Relaxed structures from a DFT study of the aqueous oxidation of the Si-Si bond of Si(OH)3-SiH2BH3⁻ (a cluster model of boron-doped silicon) by peracetic acid; 3 further explicit waters, one-step oxidation

They can include metastable forms and fragments. Learned potentials proposed many of the starting structures.

The reactants' complex (1 B, 2 C, 18 H, 9 O and 2 Si atoms, charge -1, singlet), relaxed in B3LYP-D4 in a continuum of water:
32
pbc="F F F"
B 0.894 -1.306 2.495
Si 2.002 -1.576 0.823
Si 1.721 -0.029 -0.921
O 0.3 -0.213 -1.767
O 2.81 -0.101 -2.181
O 1.789 1.502 -0.272
O -2.16 0.88 0.091
O -2.729 -0.175 0.871
C -2.427 -1.405 0.408
C -3.116 -2.46 1.216
O -1.707 -1.608 -0.551
O 1.298 3.534 -1.975
O -0.197 1.653 1.613
O -0.711 2.015 -3.042
H 1.163 -2.199 3.304
H 1.185 -0.21 2.991
H -0.302 -1.339 2.205
H 1.803 -2.888 0.114
H 3.492 -1.539 1.033
H -0.462 -0.619 -1.293
H 3.739 0.066 -1.964
H 1.682 2.275 -0.893
H -1.397 1.188 0.695
H -3.601 -2.045 2.108
H -3.871 -2.941 0.574
H -2.373 -3.218 1.501
H 1.981 3.66 -2.652
H 0.55 3.082 -2.442
H 0.063 0.889 2.17
H 0.551 1.724 0.971
H -0.405 1.184 -2.605
H -1.562 2.217 -2.623

The products' complex (1 B, 2 C, 18 H, 9 O and 2 Si atoms, charge -1, singlet), relaxed in B3LYP-D4 in a continuum of water:
32
pbc="F F F"
B 0.439 -1.852 -3.277
Si 1.06 -1.223 -1.491
Si -0.702 1.254 -1.83
O -2.148 0.551 -1.543
O -0.514 1.402 -3.454
O -0.623 2.783 -1.269
O 0.503 0.369 -1.164
O -0.447 0.214 2.139
C 0.47 -0.511 2.543
C 0.226 -1.813 3.243
O 1.736 -0.212 2.364
O -2.546 -0.859 0.712
O -0.395 2.876 1.424
O 2.107 1.687 0.646
H -0.791 -1.962 -3.25
H 0.959 -2.94 -3.55
H 0.766 -1.01 -4.128
H 2.538 -1.091 -1.269
H 0.609 -2.013 -0.296
H -2.285 0.027 -0.708
H -0.241 0.582 -3.906
H -0.605 2.893 -0.284
H 1.584 1.275 -0.084
H -0.79 -1.845 3.653
H 0.974 -1.98 4.03
H 0.337 -2.619 2.497
H -2.333 -1.791 0.552
H -1.837 -0.54 1.316
H -0.445 1.941 1.737
H -1.023 3.375 1.967
H 1.553 2.436 0.932
H 1.862 0.594 1.745

A reactant or product on its own (1 B, 8 H, 4 O and 2 Si atoms, charge -1, singlet), relaxed in B3LYP-D4 in a continuum of water:
15
pbc="F F F"
B -0.544 1.579 -1.364
Si 1.175 1.13 -0.459
O 1.025 -0.206 0.591
Si -0.097 -1.297 0.995
O -0.672 -1.061 2.514
O 0.522 -2.808 1.131
O -1.31 -1.29 -0.111
H -0.362 2.5 -2.166
H -0.958 0.586 -1.985
H -1.37 1.912 -0.506
H 1.761 2.196 0.42
H 2.329 0.75 -1.342
H -1.09 -0.21 2.714
H 0.884 -3.222 0.334
H -1.293 -0.56 -0.767
